Relaxed structures from a DFT study of a regular Si-Si bond near the interface of SiO2 on Si0.75Ge0.25(001) strained to Si

They can include metastable forms and reference structures, such as a clean host or a free molecule. Learned potentials proposed many of the starting structures, and made any amorphous part.

A reaction's end (FGe20H7O69Si113), relaxed in r2SCAN:
210
Lattice="10.8886 0 0 0 10.8886 0 0.5327 0.1803 30.2467" pbc="T T T"
O 2.826 8.211 0.145
O 8.337 2.723 0.24
Si 4.409 4.13 0.625
Si 1.667 7.117 0.588
Si 3.948 9.332 0.621
Si 1.291 1.289 0.698
Si 7.259 1.577 0.748
Si 9.153 9.113 0.744
Si 9.45 3.792 0.833
Si 7.462 7.39 0.755
Si 2.822 5.431 1.839
Si 5.591 8.219 1.936
Si 2.841 0.057 1.958
Si 5.693 2.785 2.038
Si 8.332 5.538 1.963
Si 0.108 8.217 1.961
Si 8.301 10.865 2.084
Si 0.059 2.621 2.168
Si 4.228 1.421 3.314
Si 1.511 4.087 3.309
Si 4.214 6.793 3.252
Si 1.484 9.572 3.332
Si 7.009 4.165 3.388
Si 9.713 6.821 3.369
Si 6.864 9.568 3.4
Si 9.623 1.295 3.509
Si 2.883 8.194 4.647
Si 2.89 2.779 4.7
Ge 5.546 5.465 4.733
Si 8.31 8.205 4.702
Ge 5.522 0.042 4.78
Si 8.323 2.775 4.772
Ge 0.154 5.428 4.753
Ge 0.14 10.841 4.826
Ge 1.532 1.415 6.139
Si 4.204 4.098 6.146
Ge 1.549 6.855 6.122
Ge 6.956 6.857 6.136
Si 4.168 9.523 6.133
Ge 6.943 1.43 6.169
Si 9.674 4.08 6.173
Si 9.628 9.499 6.176
Si 0.143 2.748 7.548
Si 5.561 2.781 7.542
Si 2.888 5.47 7.53
Si 8.316 5.452 7.517
Si 5.557 8.214 7.518
Si 11.017 8.178 7.521
Si 2.859 10.9 7.524
Si 8.314 10.907 7.531
Si 4.192 1.415 8.867
Si 9.655 1.393 8.907
Si 1.529 4.096 8.881
Si 6.96 4.106 8.898
Si 4.223 6.849 8.906
Si 9.658 6.825 8.873
Si 1.499 9.533 8.878
Si 6.938 9.556 8.874
Ge 11.021 5.442 10.248
Si 8.295 8.183 10.223
Ge 5.547 10.932 10.236
Si 2.903 2.789 10.274
Si 8.314 2.766 10.287
Ge 5.591 5.462 10.297
Si 2.867 8.217 10.271
Ge 11.018 10.883 10.28
Si 9.617 9.498 11.627
Ge 1.555 1.4 11.66
Ge 6.89 1.435 11.688
Si 4.224 4.125 11.721
Si 9.671 4.111 11.676
Ge 1.536 6.798 11.674
Ge 6.977 6.857 11.721
Si 4.226 9.571 11.653
Si 11.07 2.787 13.009
Si 10.952 8.123 12.985
Si 5.522 8.213 13.046
Si 8.229 10.835 12.963
Si 2.956 5.517 13.126
Si 8.354 5.453 13.106
Si 2.937 10.938 13.069
Si 5.553 2.814 13.159
Si 9.525 1.435 14.173
Si 1.514 9.445 14.205
Si 1.592 4.084 14.404
Si 6.903 9.525 14.413
Si 6.963 4.183 14.52
Si 9.7 6.804 14.508
Si 4.114 7.085 14.531
Si 4.218 1.431 14.555
Si 11.042 10.978 15.22
Si 8.361 2.708 15.749
Ge 11.138 5.418 15.832
Ge 5.692 5.788 15.805
Si 8.23 8.14 15.8
Si 3.033 2.96 15.95
Ge 5.633 10.924 15.875
Si 2.499 8.435 16.074
O 1.061 0.996 16.191
H 10.335 10.195 16.408
Si 10.089 3.654 16.998
Si 4.219 4.581 17.083
F 1.282 9.216 17.081
Si 7.305 1.158 17.156
Si 1.822 6.534 17.234
Si 4.056 9.734 17.181
Si 9.208 9.56 17.282
Si 0.799 2.021 17.432
O 2.316 2.613 17.452
Ge 6.906 7.103 17.525
O 3.043 5.55 17.7
O 8.366 10.882 17.688
H 3.367 10.789 17.98
O 5.049 3.941 18.327
H 9.661 4.018 18.358
O 6.801 1.958 18.483
O 1.055 6.995 18.601
Si 5.387 8.566 18.648
O 9.885 8.844 18.556
O 11.183 1.158 18.71
Si 6.312 3.359 19.13
O 7.55 4.408 19.2
O 9.551 6.323 19.295
Si 10.609 7.555 19.285
Si 7.968 5.968 19.423
O 6.043 9.806 19.53
O 4.751 7.539 19.774
Si 10.911 1.197 20.307
O 5.811 3.086 20.623
O 9.323 1.149 20.695
O 0.665 2.572 20.834
O 11.014 8.08 20.757
O 0.687 10.738 20.936
O 4.645 0.758 21.015
O 7.661 6.318 20.988
Si 5.659 10.39 20.999
O 3.23 2.934 21.249
Si 4.534 7.665 21.381
Si 4.688 2.31 21.478
O 1.564 4.95 21.599
Si 10.925 9.43 21.646
O 3.001 7.265 21.705
O 7.031 10.911 21.654
Si 1.745 3.328 21.763
O 4.922 9.186 21.808
Si 8.598 0.267 21.864
O 9.35 9.723 21.908
O 5.46 6.656 22.231
Si 6.956 6.095 22.433
Si 2.292 6.062 22.525
O 6.948 4.532 22.874
O 5.18 2.496 23.013
O 0.793 9.19 23.047
O 8.768 1.018 23.278
O 1.444 2.816 23.264
O 3.431 5.238 23.328
O 1.297 6.681 23.631
O 7.648 6.95 23.622
Si 6.169 3.48 23.841
H 1.884 3.23 24.014
Si 0.636 8.048 24.181
O 9.977 7.748 24.436
Si 8.094 1.218 24.728
O 7.181 2.555 24.694
O 5.299 4.353 24.891
Si 3.887 5.126 24.864
Si 8.559 7.214 24.933
O 7.208 10.79 25.118
O 2.711 4.225 25.531
O 4.03 6.587 25.532
O 1.308 8.548 25.546
O 8.73 5.812 25.744
O 9.308 1.449 25.768
O 7.949 8.359 25.914
O 5.435 8.841 25.926
H 2.77 10.568 26.001
Si 6.883 9.561 26.135
O 0.747 2.703 26.395
Si 4.535 7.674 26.625
Si 2.115 9.422 26.642
Si 2.024 3.585 26.843
Si 10.147 2.249 26.885
O 9.351 3.624 27.234
Si 8.969 5.204 27.226
O 3.246 8.418 27.268
O 3.117 2.64 27.562
O 5.293 4.171 27.644
O 6.922 10.206 27.629
O 5.394 6.85 27.736
O 1.63 4.804 27.818
O 1.091 9.977 27.769
O 10.182 6.051 27.921
O 5.369 1.468 27.964
O 10.349 1.206 28.116
O 7.601 5.39 28.058
Si 4.567 2.842 28.242
Si 6.017 5.47 28.318
Si 6.159 0.255 28.706
Si 0.582 5.56 28.783
Si 11.027 10.781 28.798
O 9.92 9.758 29.409
O 1.384 6.767 29.5
O 5.115 10.215 29.527
H 7.712 7.34 29.566
O 7.232 0.959 29.683
O 4.416 3.142 29.83
O 10.923 4.487 29.851
O 5.756 5.395 29.924
H 2.338 2.415 29.952
O 0.971 0.347 30.103

A reaction's end (FGe20H7O69Si113), relaxed in r2SCAN:
210
Lattice="10.8886 0 0 0 10.8886 0 0.5327 0.1803 30.2467" pbc="T T T"
O 8.335 2.705 0.246
O 2.821 8.193 0.153
Si 4.404 4.111 0.638
Si 1.664 7.098 0.596
Si 3.942 9.316 0.629
Si 1.286 1.276 0.709
Si 9.148 9.099 0.746
Si 7.255 1.563 0.759
Si 9.451 3.774 0.835
Si 7.458 7.374 0.758
Si 2.817 5.412 1.848
Si 5.587 8.2 1.941
Si 2.832 0.037 1.968
Si 8.329 5.521 1.963
Si 0.102 8.2 1.965
Si 5.688 2.766 2.05
Si 8.296 10.847 2.092
Si 0.053 2.604 2.178
Si 4.221 1.402 3.322
Si 1.506 4.069 3.318
Si 4.21 6.773 3.258
Si 1.476 9.552 3.341
Si 7.006 4.148 3.394
Si 9.706 6.803 3.373
Si 6.857 9.549 3.406
Si 9.617 1.274 3.518
Si 2.882 2.759 4.708
Ge 5.54 5.445 4.741
Si 2.876 8.171 4.651
Si 8.303 8.186 4.707
Si 8.317 2.754 4.777
Ge 0.145 5.41 4.758
Ge 0.13 10.819 4.839
Ge 5.514 10.91 4.786
Ge 1.525 1.395 6.148
Ge 1.541 6.833 6.127
Ge 6.95 6.839 6.142
Si 4.16 9.499 6.137
Ge 6.935 1.409 6.173
Si 4.197 4.078 6.154
Si 9.667 4.058 6.177
Si 9.615 9.476 6.188
Si 5.553 2.757 7.548
Si 2.875 5.447 7.538
Si 8.309 5.429 7.519
Si 5.55 8.194 7.525
Si 11.009 8.153 7.529
Si 2.851 10.873 7.528
Si 8.298 10.886 7.543
Si 0.132 2.726 7.555
Si 4.19 1.381 8.87
Si 9.643 1.37 8.914
Si 1.518 4.07 8.893
Si 6.954 4.084 8.897
Si 4.21 6.831 8.907
Si 9.656 6.791 8.88
Si 1.484 9.514 8.884
Si 6.921 9.536 8.893
Si 8.3 8.163 10.218
Si 2.887 2.74 10.269
Si 8.304 2.747 10.291
Ge 5.578 5.438 10.288
Ge 11.008 5.405 10.271
Si 2.856 8.201 10.273
Ge 5.529 10.911 10.269
Ge 11.003 10.862 10.291
Si 9.605 9.475 11.64
Ge 1.538 1.373 11.68
Ge 6.894 1.418 11.702
Si 4.223 4.069 11.693
Si 9.659 4.065 11.704
Ge 1.519 6.794 11.673
Ge 6.979 6.832 11.695
Si 4.168 9.569 11.683
Si 11.043 2.722 13.049
Si 10.945 8.11 13.007
Si 5.558 8.236 12.997
Si 8.234 10.826 12.978
Si 2.916 5.434 13.069
Si 8.337 5.434 13.095
Si 2.863 10.908 13.137
Si 5.538 2.784 13.164
Si 9.608 1.293 14.248
Si 1.424 9.437 14.321
Si 1.561 4.058 14.41
Si 4.267 6.89 14.378
Si 6.892 9.527 14.415
Si 6.976 4.14 14.504
Si 9.654 6.804 14.493
Si 4.189 1.419 14.567
Si 10.898 10.759 15.587
Si 8.375 2.656 15.699
Si 2.81 8.168 15.711
Ge 11.094 5.417 15.814
Ge 5.77 5.745 15.848
Si 8.276 8.218 15.796
Ge 5.596 10.908 15.89
Si 3.024 2.974 15.955
O 1.061 0.901 16.31
Si 10.071 3.631 16.979
Si 7.297 1.166 17.146
Si 4.205 4.608 17.089
Si 1.811 6.581 17.127
Si 3.977 9.621 17.094
Si 9.413 9.763 17.086
Si 0.799 2.018 17.454
O 2.309 2.634 17.455
Ge 6.944 7.191 17.5
O 3.027 5.616 17.658
H 3.071 10.61 17.727
O 8.367 10.91 17.65
H 9.631 4.011 18.334
O 6.794 2.018 18.445
O 5.01 3.989 18.362
O 9.987 8.971 18.408
O 1.094 7.198 18.46
Si 5.352 8.578 18.629
O 11.178 1.23 18.774
Si 6.309 3.408 19.117
O 7.536 4.479 19.168
O 9.581 6.436 19.226
Si 10.618 7.687 19.17
Si 7.995 6.035 19.391
O 5.917 9.887 19.469
O 4.878 7.502 19.792
F 2.683 9.265 19.869
H 2.311 8.485 20.226
Si 10.875 1.301 20.357
O 5.826 3.1 20.613
O 9.282 1.249 20.711
O 11.068 8.195 20.651
O 0.629 2.68 20.87
O 4.585 0.798 21.038
O 7.729 6.337 20.979
Si 5.607 10.441 20.965
O 0.634 10.863 21.029
O 3.231 3.006 21.234
Si 4.625 7.677 21.388
Si 4.68 2.357 21.469
O 1.583 5.019 21.617
Si 10.877 9.498 21.609
O 6.991 10.986 21.575
O 3.071 7.277 21.681
Si 8.555 0.3 21.821
Si 1.754 3.395 21.775
O 4.983 9.201 21.814
O 9.283 9.737 21.792
O 5.531 6.676 22.264
Si 7.033 6.108 22.428
Si 2.341 6.105 22.541
O 7.001 4.545 22.874
O 5.174 2.552 23.002
O 0.704 9.211 23.017
O 8.748 0.961 23.277
O 1.476 2.874 23.276
O 3.467 5.269 23.344
O 1.362 6.76 23.634
O 7.754 6.959 23.603
Si 6.195 3.502 23.831
H 1.951 3.256 24.022
Si 0.665 8.105 24.189
O 10.046 7.74 24.56
Si 8.088 1.203 24.725
O 7.189 2.548 24.672
O 5.342 4.38 24.893
Si 3.916 5.128 24.882
Si 8.595 7.212 24.961
O 7.192 10.79 25.139
O 2.746 4.205 25.533
O 1.405 8.679 25.485
O 4.03 6.579 25.568
O 9.313 1.442 25.754
O 8.716 5.802 25.763
O 7.947 8.356 25.917
O 5.432 8.832 25.947
H 2.863 10.638 26.14
Si 6.879 9.555 26.15
O 0.753 2.694 26.385
Si 4.538 7.668 26.656
Si 2.163 9.466 26.675
Si 2.03 3.574 26.838
Si 10.152 2.237 26.875
O 9.355 3.608 27.233
Si 8.965 5.186 27.24
O 3.248 8.41 27.298
O 3.111 2.628 27.573
O 6.922 10.192 27.646
O 5.281 4.164 27.653
O 1.624 4.797 27.803
O 5.404 6.843 27.761
O 1.087 9.961 27.78
O 10.176 6.035 27.937
O 5.367 1.456 27.969
O 10.349 1.193 28.105
O 7.599 5.359 28.077
Si 4.563 2.829 28.25
Si 6.015 5.454 28.335
Si 6.153 0.243 28.717
Si 0.582 5.539 28.787
Si 11.021 10.772 28.803
O 9.913 9.751 29.413
O 1.385 6.743 29.507
O 5.104 10.204 29.535
H 7.706 7.326 29.569
O 7.224 0.946 29.695
O 4.415 3.124 29.839
O 10.929 4.458 29.851
O 5.753 5.376 29.94
H 2.34 2.405 29.969
O 0.96 0.344 30.108

A reaction's end (FGe20H7O69Si113), relaxed in r2SCAN:
210
Lattice="10.8886 0 0 0 10.8886 0 0.5327 0.1803 30.2467" pbc="T T T"
O 2.841 8.193 0.137
O 8.358 2.704 0.238
Si 4.433 4.113 0.629
Si 1.68 7.099 0.578
Si 3.964 9.315 0.611
Si 1.303 1.292 0.698
Si 7.481 7.375 0.744
Si 9.171 9.1 0.733
Si 7.28 1.562 0.753
Si 9.468 3.778 0.827
Si 2.838 5.413 1.83
Si 2.855 0.042 1.943
Si 5.609 8.202 1.926
Si 5.715 2.77 2.042
Si 8.349 5.524 1.954
Si 0.125 8.202 1.951
Si 8.323 10.846 2.083
Si 0.076 2.614 2.172
Si 4.235 6.772 3.241
Si 4.243 1.402 3.305
Si 1.532 4.074 3.309
Si 1.508 9.553 3.318
Si 7.034 4.148 3.385
Si 9.73 6.805 3.361
Si 6.882 9.548 3.393
Si 9.647 1.272 3.507
Si 2.904 8.172 4.631
Si 2.909 2.76 4.694
Ge 0.17 5.413 4.747
Ge 5.567 5.445 4.726
Si 8.329 8.187 4.696
Si 8.345 2.752 4.765
Ge 0.168 10.816 4.819
Ge 5.537 10.911 4.769
Ge 1.556 1.392 6.133
Si 4.226 4.078 6.139
Ge 1.57 6.839 6.108
Ge 6.979 6.835 6.128
Si 4.187 9.498 6.12
Ge 6.961 1.408 6.157
Si 9.694 4.056 6.164
Si 9.656 9.474 6.169
Si 0.163 2.724 7.538
Si 5.583 2.758 7.534
Si 8.335 5.424 7.509
Si 2.904 5.453 7.515
Si 0.149 8.144 7.521
Si 5.58 8.193 7.505
Si 2.879 10.868 7.515
Si 8.344 10.89 7.511
Si 6.987 9.522 8.847
Si 4.227 1.373 8.852
Si 9.665 1.381 8.901
Si 1.552 4.073 8.864
Si 6.978 4.084 8.894
Si 4.237 6.833 8.89
Si 9.692 6.769 8.874
Si 1.507 9.513 8.872
Si 2.918 2.747 10.236
Si 8.33 8.139 10.204
Ge 5.625 10.912 10.205
Si 8.338 2.762 10.295
Ge 5.596 5.442 10.28
Ge 11.039 5.374 10.27
Si 2.884 8.201 10.258
Ge 11.009 10.857 10.27
Ge 1.539 1.397 11.622
Si 9.617 9.461 11.625
Si 4.279 9.569 11.592
Ge 6.938 1.417 11.695
Si 4.246 4.063 11.68
Si 9.685 4.062 11.744
Ge 1.543 6.778 11.655
Ge 7.012 6.813 11.697
Si 3.009 0.096 12.948
Si 10.977 8.112 12.983
Si 5.586 8.219 12.985
Si 8.241 10.798 12.982
Si 11.044 2.669 13.083
Si 5.589 2.799 13.149
Si 2.925 5.41 13.061
Si 8.369 5.454 13.148
Si 1.674 9.45 14.03
Si 9.637 1.179 14.312
Si 1.531 4.072 14.417
Si 4.32 6.836 14.355
Si 6.854 9.549 14.431
Si 4.172 1.485 14.51
Si 9.648 6.887 14.547
Si 7.037 4.083 14.553
Si 0.322 10.658 15.383
Si 2.817 8.134 15.586
Si 8.373 2.511 15.786
Ge 11.024 5.393 15.829
Ge 5.463 10.918 15.848
Ge 5.799 5.709 15.87
Si 8.258 8.344 15.876
Si 3.026 3.03 15.95
O 1.131 0.806 16.318
F 11.029 9.309 16.339
Si 10.076 3.546 17.01
Si 3.894 9.564 17.049
H 9.888 0.144 17.067
Si 4.136 4.712 17.126
Si 1.704 6.667 17.057
Si 7.05 1.147 17.218
Si 0.844 1.945 17.448
O 2.334 2.603 17.431
Ge 6.914 7.206 17.513
Si 9.063 9.872 17.454
O 2.938 5.733 17.616
H 2.938 10.459 17.752
O 7.799 10.786 17.975
O 0.961 7.391 18.321
O 6.492 2.144 18.368
H 9.656 3.905 18.381
O 4.857 4.2 18.495
Si 5.25 8.544 18.614
O 9.696 9.011 18.696
O 0.433 1.198 18.819
Si 6.165 3.516 19.146
O 7.465 4.499 19.158
O 9.575 6.386 19.198
Si 10.537 7.706 19.211
Si 7.98 6.04 19.387
O 5.732 9.866 19.466
O 4.696 7.502 19.767
Si 10.945 1.189 20.385
O 9.338 1.082 20.666
O 5.771 3.144 20.652
O 11.052 8.091 20.7
O 0.614 2.564 20.993
O 7.739 6.351 20.978
Si 5.587 10.377 20.993
O 0.724 10.732 21.01
O 4.645 0.786 21.133
O 3.208 2.928 21.323
Si 4.528 7.635 21.38
Si 4.685 2.349 21.541
O 7.049 10.784 21.52
O 1.552 4.935 21.68
O 3.006 7.231 21.744
Si 10.956 9.396 21.658
Si 8.589 0.2 21.819
O 4.901 9.155 21.821
Si 1.734 3.318 21.869
O 9.383 9.682 21.941
O 5.497 6.629 22.185
Si 7.007 6.112 22.41
Si 2.317 6.036 22.585
O 7.02 4.551 22.867
O 0.831 9.117 23.046
O 5.213 2.552 23.059
O 8.687 0.997 23.216
O 1.477 2.825 23.383
O 3.482 5.214 23.354
O 7.668 6.981 23.608
O 1.354 6.645 23.724
Si 6.236 3.524 23.858
H 1.968 3.229 24.106
Si 0.668 8.019 24.218
O 10.01 7.713 24.46
Si 8.11 1.218 24.702
O 7.235 2.581 24.707
O 5.391 4.417 24.913
Si 3.947 5.129 24.89
Si 8.572 7.212 24.93
O 7.218 10.806 25.131
O 4.046 6.598 25.544
O 2.797 4.199 25.565
O 1.322 8.564 25.573
O 9.373 1.433 25.691
O 8.708 5.804 25.736
O 7.977 8.369 25.905
O 5.46 8.843 25.938
H 2.806 10.57 26.019
Si 6.908 9.566 26.139
O 0.784 2.699 26.391
Si 4.563 7.675 26.639
Si 2.148 9.427 26.662
Si 10.175 2.232 26.84
Si 2.063 3.567 26.857
O 9.361 3.597 27.185
Si 8.977 5.177 27.205
O 3.277 8.419 27.286
O 3.132 2.608 27.592
O 5.296 4.159 27.649
O 6.958 10.196 27.637
O 5.427 6.838 27.738
O 1.661 4.792 27.821
O 1.132 9.981 27.795
O 10.2 6.017 27.894
O 5.399 1.454 27.961
O 10.349 1.184 28.072
O 7.621 5.35 28.061
Si 4.59 2.821 28.251
Si 6.036 5.451 28.319
Si 6.183 0.24 28.708
Si 0.596 5.542 28.771
Si 11.035 10.783 28.792
O 9.935 9.751 29.4
O 1.386 6.754 29.493
O 5.132 10.195 29.516
H 7.734 7.32 29.555
O 7.247 0.94 29.694
O 4.453 3.112 29.841
O 10.934 4.469 29.838
O 5.775 5.379 29.925
H 2.361 2.422 29.961
O 0.951 0.378 30.103

A reaction's end (FGe20H7O69Si113), relaxed in r2SCAN:
210
Lattice="10.8886 0 0 0 10.8886 0 0.5327 0.1803 30.2467" pbc="T T T"
O 2.82 8.199 0.146
O 8.333 2.711 0.242
Si 4.411 4.119 0.636
Si 1.661 7.104 0.589
Si 3.941 9.32 0.623
Si 1.289 1.284 0.709
Si 9.149 9.107 0.742
Si 7.255 1.568 0.757
Si 9.448 3.781 0.83
Si 7.459 7.38 0.752
Si 2.817 5.417 1.84
Si 5.587 8.205 1.934
Si 2.833 0.042 1.965
Si 8.328 5.527 1.961
Si 0.102 8.206 1.96
Si 5.69 2.773 2.05
Si 8.296 10.852 2.089
Si 0.052 2.611 2.173
Si 4.222 1.405 3.319
Si 1.508 4.073 3.312
Si 4.21 6.777 3.251
Si 1.477 9.555 3.337
Si 7.008 4.153 3.393
Si 9.707 6.808 3.369
Si 6.858 9.552 3.4
Si 9.619 1.279 3.513
Si 2.877 8.173 4.646
Si 2.883 2.762 4.703
Ge 5.54 5.449 4.737
Si 8.303 8.189 4.703
Si 8.318 2.757 4.774
Ge 0.147 5.412 4.753
Ge 0.131 10.822 4.834
Ge 5.515 10.912 4.782
Ge 1.526 1.397 6.143
Si 4.198 4.079 6.149
Ge 1.543 6.835 6.123
Ge 6.951 6.841 6.138
Si 4.162 9.501 6.132
Ge 6.937 1.41 6.169
Si 9.67 4.06 6.172
Si 9.617 9.478 6.184
Si 5.554 2.757 7.542
Si 2.876 5.447 7.534
Si 8.31 5.43 7.513
Si 5.55 8.195 7.52
Si 11.011 8.153 7.524
Si 2.852 10.873 7.522
Si 8.299 10.886 7.539
Si 0.134 2.726 7.551
Si 4.191 1.379 8.863
Si 9.646 1.37 8.91
Si 1.52 4.07 8.888
Si 6.956 4.083 8.892
Si 4.211 6.83 8.903
Si 9.658 6.79 8.874
Si 1.486 9.514 8.879
Si 6.922 9.535 8.888
Si 8.301 8.161 10.212
Si 2.889 2.737 10.263
Si 8.306 2.746 10.285
Ge 5.58 5.438 10.283
Ge 11.009 5.403 10.266
Si 2.856 8.199 10.269
Ge 5.529 10.909 10.263
Ge 11.005 10.859 10.286
Si 9.606 9.471 11.633
Ge 1.541 1.37 11.674
Ge 6.896 1.416 11.695
Si 4.225 4.067 11.685
Si 9.661 4.063 11.7
Ge 1.518 6.792 11.669
Ge 6.983 6.83 11.69
Si 4.171 9.565 11.678
Si 11.046 2.716 13.042
Si 10.941 8.104 13.004
Si 5.562 8.231 12.992
Si 8.235 10.822 12.969
Si 2.917 5.428 13.06
Si 8.34 5.431 13.093
Si 2.865 10.903 13.13
Si 5.542 2.784 13.156
Si 9.611 1.286 14.24
Si 1.426 9.43 14.312
Si 1.563 4.053 14.404
Si 4.272 6.878 14.367
Si 6.899 9.523 14.41
Si 6.981 4.136 14.502
Si 9.652 6.798 14.498
Si 4.196 1.416 14.555
Si 10.897 10.749 15.578
Si 8.381 2.65 15.693
Si 2.814 8.156 15.694
Ge 11.1 5.411 15.813
Ge 5.771 5.74 15.847
Si 8.271 8.213 15.804
Si 3.034 2.97 15.942
Ge 5.604 10.908 15.879
O 1.058 0.898 16.295
Si 10.075 3.623 16.979
Si 7.304 1.162 17.141
Si 4.209 4.601 17.086
Si 1.818 6.578 17.123
Si 3.965 9.632 17.062
Si 9.418 9.755 17.088
Si 0.809 2.015 17.439
O 2.319 2.624 17.441
Ge 6.914 7.204 17.504
H 3.035 10.627 17.645
O 8.378 10.91 17.65
O 3.029 5.606 17.651
H 9.634 3.99 18.338
O 6.805 2.016 18.439
O 5.005 3.975 18.363
O 1.097 7.205 18.442
O 10.002 8.976 18.414
Si 5.308 8.597 18.625
O 0.335 1.214 18.772
Si 6.315 3.405 19.11
O 7.533 4.484 19.151
O 9.574 6.421 19.168
Si 10.621 7.67 19.158
Si 7.991 6.041 19.373
O 5.905 9.889 19.468
O 4.775 7.541 19.77
F 2.822 9.652 19.991
Si 10.914 1.261 20.35
H 2.147 10.216 20.34
O 5.855 3.093 20.613
O 9.335 1.198 20.721
O 11 8.131 20.666
O 0.685 2.605 20.911
O 7.751 6.345 20.967
Si 5.615 10.424 20.974
O 0.692 10.766 20.958
O 4.614 0.797 21.08
O 3.266 3.004 21.242
Si 4.569 7.682 21.377
Si 4.716 2.361 21.486
O 1.582 4.986 21.638
Si 10.887 9.425 21.62
O 7.021 10.952 21.559
O 3.045 7.284 21.744
Si 8.571 0.289 21.842
Si 1.791 3.37 21.802
O 4.999 9.186 21.826
O 9.322 9.741 21.862
O 5.512 6.651 22.189
Si 7.018 6.121 22.401
Si 2.331 6.089 22.56
O 7.016 4.562 22.867
O 5.207 2.567 23.017
O 0.759 9.173 23.009
O 8.733 0.998 23.275
O 1.534 2.837 23.303
O 3.463 5.248 23.355
O 7.7 6.986 23.593
O 1.335 6.706 23.667
Si 6.218 3.531 23.841
H 1.988 3.244 24.049
Si 0.657 8.072 24.19
O 10.012 7.758 24.495
Si 8.088 1.225 24.733
O 7.207 2.583 24.696
O 5.363 4.413 24.898
Si 3.925 5.136 24.888
Si 8.571 7.23 24.935
O 7.186 10.813 25.138
O 1.361 8.639 25.509
O 2.769 4.202 25.551
O 4.024 6.595 25.561
O 8.714 5.823 25.742
O 9.323 1.442 25.753
O 7.946 8.376 25.903
O 5.429 8.846 25.946
Si 6.876 9.571 26.145
H 2.827 10.619 26.082
O 0.756 2.704 26.385
Si 4.534 7.681 26.652
Si 2.142 9.46 26.662
Si 2.034 3.578 26.848
Si 10.155 2.249 26.872
O 9.352 3.623 27.211
Si 8.962 5.201 27.218
O 3.243 8.425 27.291
O 3.104 2.627 27.591
O 6.925 10.202 27.643
O 5.272 4.171 27.651
O 1.624 4.807 27.803
O 5.395 6.852 27.757
O 1.085 9.981 27.773
O 10.174 6.045 27.92
O 5.369 1.463 27.965
O 10.349 1.212 28.109
O 7.593 5.37 28.053
Si 4.562 2.833 28.253
Si 6.011 5.461 28.326
Si 6.153 0.25 28.714
Si 0.574 5.55 28.779
Si 11.02 10.787 28.8
O 9.914 9.764 29.409
O 1.376 6.754 29.502
O 5.103 10.21 29.529
H 7.711 7.327 29.563
O 7.221 0.952 29.695
O 4.426 3.125 29.842
O 10.917 4.47 29.841
O 5.76 5.381 29.933
H 2.346 2.415 29.973
O 0.965 0.353 30.104
